Relaxed structures: MgZnCuInS4

Shear strain was applied to MgZnCuInS4 between [001] and [110]. The strain is the decrease of the right angle between them, in hundredths of a radian. Only the atoms relaxed in the strained cells.

MgZnCuInS4 (I-4), relaxed in LDA (CP2K):
{"group": "I-4", "cell": {"a": 5.475, "c": 10.889}, "sites": [["Cu", "2a", 0, 0, 0], ["In", "2b", 0, 0, 0.5], ["Mg", "2c", 0, 0.5, 0.25], ["S", "8g", 0.2236, 0.245, 0.8759], ["Zn", "2d", 0, 0.5, 0.75]]}

MgZnCuInS4 (I-4), +2.25% shear strain between [001] and [110], relaxed in r2SCAN (our DFT code):
8
Lattice="5.5139 0.0619 3.9167 5.5139 0.0619 -3.9167 -5.4698 3.8548 0" pbc="T T T"
S 1.422 3.882 -2.06
Zn 2.779 1.981 -1.959
S 4.149 2.117 -0.059
In 0.045 3.907 0
Cu 5.557 3.961 -0.008
S -1.357 1.857 0.065
Mg 2.779 1.975 1.965
S 6.901 0.151 2.056

MgZnCuInS4 (I-4), +2.25% shear strain between [001] and [110], relaxed in PBEsol (our DFT code):
8
Lattice="5.4755 0.0616 3.8961 5.4755 0.0616 -3.8961 -5.4316 3.8345 0" pbc="T T T"
S 1.404 3.852 -2.067
Zn 2.76 1.97 -1.947
S 4.127 2.124 -0.067
In 0.044 3.888 0
Cu 5.519 3.941 -0.009
S -1.34 1.831 0.074
Mg 2.76 1.963 1.955
S 6.847 0.158 2.061

MgZnCuInS4 (I-4), +2.25% shear strain between [001] and [110], relaxed in LDA (CP2K):
8
Lattice="5.4446 0.0612 3.8716 5.4446 0.0612 -3.8716 -5.401 3.8104 0" pbc="T T T"
S 1.393 3.816 -2.058
Zn 2.745 1.957 -1.936
S 4.113 2.115 -0.082
In 0.044 3.859 0.001
Cu 5.488 3.913 -0.003
S -1.328 1.81 0.084
Mg 2.744 1.96 1.936
S 6.798 0.172 2.057

MgZnCuInS4 (I-4), +4.5% shear strain between [001] and [110], relaxed in r2SCAN (our DFT code):
8
Lattice="5.5139 0.1239 3.9167 5.5139 0.1239 -3.9167 -5.4257 3.7929 0" pbc="T T T"
S 1.462 3.909 -2.063
Zn 2.802 2.004 -1.959
S 4.166 2.176 -0.056
In 0.091 3.898 0.001
Cu 5.599 4.004 -0.015
S -1.33 1.855 0.067
Mg 2.802 1.993 1.971
S 6.905 0.24 2.054

MgZnCuInS4 (I-4), +4.5% shear strain between [001] and [110], relaxed in PBEsol (our DFT code):
8
Lattice="5.4755 0.1232 3.8961 5.4755 0.1232 -3.8961 -5.3878 3.7729 0" pbc="T T T"
S 1.442 3.878 -2.071
Zn 2.783 1.992 -1.946
S 4.145 2.184 -0.063
In 0.09 3.88 0.001
Cu 5.56 3.985 -0.018
S -1.315 1.831 0.077
Mg 2.782 1.977 1.961
S 6.852 0.245 2.059

MgZnCuInS4 (I-4), +4.5% shear strain between [001] and [110], relaxed in LDA (CP2K):
8
Lattice="5.4446 0.1225 3.8716 5.4446 0.1225 -3.8716 -5.3574 3.7492 0" pbc="T T T"
S 1.43 3.842 -2.068
Zn 2.767 1.98 -1.932
S 4.126 2.175 -0.074
In 0.089 3.855 -0.004
Cu 5.529 3.955 -0.02
S -1.298 1.811 0.092
S 6.804 0.259 2.049
Mg 2.766 1.971 1.957

MgZnCuInS4 (I-4), +6.75% shear strain between [001] and [110], relaxed in r2SCAN (our DFT code):
8
Lattice="5.5139 0.1858 3.9167 5.5139 0.1858 -3.9167 -5.3815 3.7309 0" pbc="T T T"
S 1.501 3.936 -2.066
Zn 2.826 2.027 -1.959
S 4.184 2.234 -0.053
In 0.138 3.889 0.001
Cu 5.64 4.049 -0.022
S -1.304 1.854 0.069
Mg 2.825 2.01 1.978
S 6.909 0.328 2.052

MgZnCuInS4 (I-4), +6.75% shear strain between [001] and [110], relaxed in PBEsol (our DFT code):
8
Lattice="5.4755 0.1848 3.8961 5.4755 0.1848 -3.8961 -5.344 3.7113 0" pbc="T T T"
S 1.48 3.904 -2.075
Zn 2.806 2.014 -1.945
S 4.163 2.244 -0.059
In 0.137 3.872 0.001
Cu 5.601 4.03 -0.027
S -1.289 1.832 0.08
Mg 2.805 1.992 1.968
S 6.857 0.332 2.058

MgZnCuInS4 (I-4), +6.75% shear strain between [001] and [110], relaxed in LDA (CP2K):
8
Lattice="5.4446 0.1837 3.8716 5.4446 0.1837 -3.8716 -5.3139 3.6879 0" pbc="T T T"
S 1.467 3.867 -2.07
Zn 2.79 2 -1.931
S 4.145 2.234 -0.071
In 0.136 3.846 -0.002
Cu 5.57 4.001 -0.027
S -1.274 1.812 0.094
S 6.808 0.346 2.049
Mg 2.789 1.986 1.959
